Relaxed structures: Pb(111) on ZrO2(110) (polar orthorhombic hafnia structure)

The metal film is strained to fit the substrate, and the learned potential PET-MAD placed it. DFT then relaxed the substrate's upper half and the film's two nearest planes, with the rest of the film rigid.

The strained film alone (44 Pb atoms), relaxed in r2SCAN+rVV10:
44
Lattice="-7.3076 5.0843 0 -7.3076 -10.1686 0 0 0 32.0587" pbc="T T F"
Pb -9.233 -8.127 17.659
Pb -5.897 -7.675 17.675
Pb -11.205 -5.384 17.667
Pb -7.898 -4.892 17.698
Pb -4.619 -4.45 17.681
Pb -9.898 -2.12 17.67
Pb -6.565 -1.635 17.681
Pb -3.239 -1.189 17.692
Pb -8.602 1.13 17.68
Pb -5.266 1.58 17.672
Pb -7.212 4.353 17.681
Pb -10.999 -7.213 20.42
Pb -7.676 -6.772 20.432
Pb -6.328 -3.54 20.44
Pb -11.654 -1.233 20.448
Pb -8.329 -0.759 20.432
Pb -5.011 -0.292 20.448
Pb -1.699 0.178 20.444
Pb -7.008 2.476 20.443
Pb -12.999 -4.448 20.469
Pb -9.657 -3.984 20.466
Pb -3.01 -3.063 20.478
Pb -7.474 -8.705 23.5
Pb -9.467 -5.932 23.5
Pb -6.146 -5.47 23.5
Pb -11.46 -3.159 23.5
Pb -8.139 -2.697 23.5
Pb -4.817 -2.235 23.5
Pb -1.495 -1.772 23.5
Pb -10.132 0.076 23.5
Pb -6.81 0.539 23.5
Pb -3.488 1.001 23.5
Pb -5.481 3.774 23.5
Pb -9.246 -7.935 26.361
Pb -5.924 -7.473 26.361
Pb -11.239 -5.162 26.361
Pb -7.917 -4.7 26.361
Pb -4.596 -4.237 26.361
Pb -9.91 -1.926 26.361
Pb -6.589 -1.464 26.361
Pb -3.267 -1.002 26.361
Pb -8.582 1.309 26.361
Pb -5.26 1.771 26.361
Pb -7.253 4.545 26.361

The substrate's slab alone (72 O and 36 Zr atoms), relaxed in r2SCAN+rVV10:
108
Lattice="-7.3076 5.0843 0 -7.3076 -10.1686 0 0 0 32.0587" pbc="T T F"
O -6.895 -6.737 5.522
O -9.794 -3.877 5.5
O -6.895 -1.652 5.522
O -9.794 1.207 5.5
O -2.486 1.207 5.5
O -6.895 3.432 5.522
O -9.684 -6.33 5.686
O -9.684 -1.245 5.686
O -2.376 -1.245 5.686
Zr -11.385 -5.068 5.941
Zr -4.077 -5.068 5.941
Zr -4.077 0.016 5.941
Zr -8.015 -5.159 5.969
O -13.302 -4.239 6.035
O -5.995 -4.239 6.035
Zr -8.014 -0.075 5.969
Zr -0.707 -0.075 5.969
O -5.995 0.846 6.035
O -11.787 -6.889 6.818
O -11.787 -1.805 6.818
O -4.48 -1.805 6.818
Zr -9.81 -7.635 7.251
Zr -6.332 -7.603 7.267
Zr -9.81 -2.55 7.251
Zr -2.503 -2.55 7.251
Zr -6.332 -2.519 7.267
Zr -6.332 2.565 7.267
O -8.114 -8.898 7.598
O -8.114 -3.813 7.598
O -8.114 1.271 7.598
O -8.056 -6.337 7.718
O -10.989 -4.343 7.717
O -3.681 -4.343 7.717
O -8.056 -1.252 7.718
O -3.681 0.742 7.717
O -8.056 3.832 7.718
O -10.411 -6.914 9.13
O -13.272 -3.821 9.092
O -5.965 -3.821 9.092
O -10.411 -1.829 9.13
O -3.103 -1.83 9.13
O -5.965 1.263 9.092
O -5.863 -6.356 9.201
O -5.863 -1.271 9.201
O -5.863 3.813 9.201
Zr -7.686 -5.062 9.422
Zr -7.686 0.022 9.422
Zr -0.378 0.022 9.422
Zr -11.505 -5.102 9.591
Zr -4.197 -5.102 9.591
Zr -4.197 -0.018 9.591
O -9.514 -4.374 10.001
O -9.514 0.711 10.001
O -2.206 0.711 10.001
O -7.998 -6.916 10.467
O -7.998 -1.832 10.467
O -7.998 3.253 10.467
Zr -6.017 -7.644 10.867
Zr -6.017 -2.56 10.867
Zr -6.017 2.525 10.867
Zr -9.836 -7.603 11.035
Zr -9.836 -2.519 11.035
Zr -2.528 -2.519 11.035
O -7.113 -9.456 11.326
O -7.113 -4.372 11.326
O -11.659 -3.813 11.256
O -4.351 -3.813 11.256
O -7.113 0.713 11.326
O -4.351 1.271 11.256
O -11.557 -6.362 11.364
O -11.557 -1.278 11.364
O -4.25 -1.278 11.364
O -6.529 -6.882 12.742
O -9.466 -3.792 12.739
O -6.529 -1.798 12.742
O -9.466 1.292 12.739
O -2.158 1.292 12.739
O -6.529 3.287 12.742
O -9.409 -6.353 12.859
O -9.409 -1.269 12.859
O -2.101 -1.269 12.859
Zr -11.189 -5.059 13.191
Zr -7.71 -5.091 13.206
Zr -3.882 -5.059 13.191
Zr -7.71 -0.007 13.206
Zr -3.882 0.025 13.191
Zr -0.403 -0.007 13.206
O -13.042 -4.345 13.638
O -5.734 -4.345 13.638
O -5.734 0.739 13.638
O -11.525 -6.777 14.424
O -11.525 -1.693 14.424
O -4.218 -1.693 14.424
Zr -9.507 -7.699 14.488
Zr -6.135 -7.609 14.518
Zr -9.507 -2.615 14.488
Zr -2.199 -2.615 14.488
Zr -6.135 -2.525 14.518
Zr -6.135 2.56 14.518
O -7.838 -8.87 14.77
O -7.838 -3.786 14.77
O -7.838 1.299 14.77
O -10.629 -4.191 14.935
O -3.321 -4.191 14.935
O -3.321 0.894 14.935
O -7.728 -6.418 14.958
O -7.728 -1.333 14.958
O -7.728 3.751 14.958

The strained film alone (44 Pb atoms), relaxed in r2SCAN+rVV10:
44
Lattice="-7.3076 5.0843 0 -7.3076 -10.1686 0 0 0 32.0587" pbc="T T F"
Pb -9.014 -8.12 16.891
Pb -5.693 -7.657 16.891
Pb -11.008 -5.346 16.891
Pb -7.686 -4.884 16.891
Pb -4.364 -4.422 16.891
Pb -9.679 -2.111 16.891
Pb -6.357 -1.649 16.891
Pb -3.036 -1.186 16.891
Pb -8.35 1.125 16.891
Pb -5.029 1.587 16.891
Pb -7.022 4.36 16.891
Pb -10.789 -7.206 19.661
Pb -7.467 -6.744 19.661
Pb -12.781 -4.433 19.661
Pb -9.46 -3.971 19.661
Pb -6.138 -3.509 19.661
Pb -2.817 -3.046 19.661
Pb -11.453 -1.198 19.661
Pb -8.131 -0.735 19.661
Pb -4.81 -0.273 19.661
Pb -1.488 0.189 19.661
Pb -6.803 2.5 19.661
Pb -7.291 -8.749 22.746
Pb -12.605 -6.438 22.746
Pb -9.284 -5.976 22.746
Pb -5.962 -5.514 22.746
Pb -11.277 -3.203 22.746
Pb -7.955 -2.74 22.746
Pb -4.633 -2.278 22.746
Pb -1.312 -1.816 22.746
Pb -9.948 0.033 22.746
Pb -6.626 0.495 22.746
Pb -3.304 0.957 22.746
Pb -9.062 -7.979 25.606
Pb -5.74 -7.516 25.606
Pb -11.055 -5.205 25.606
Pb -7.733 -4.743 25.606
Pb -4.412 -4.281 25.606
Pb -9.726 -1.97 25.606
Pb -6.405 -1.508 25.606
Pb -3.083 -1.045 25.606
Pb -8.398 1.265 25.606
Pb -5.076 1.728 25.606
Pb -7.069 4.501 25.606
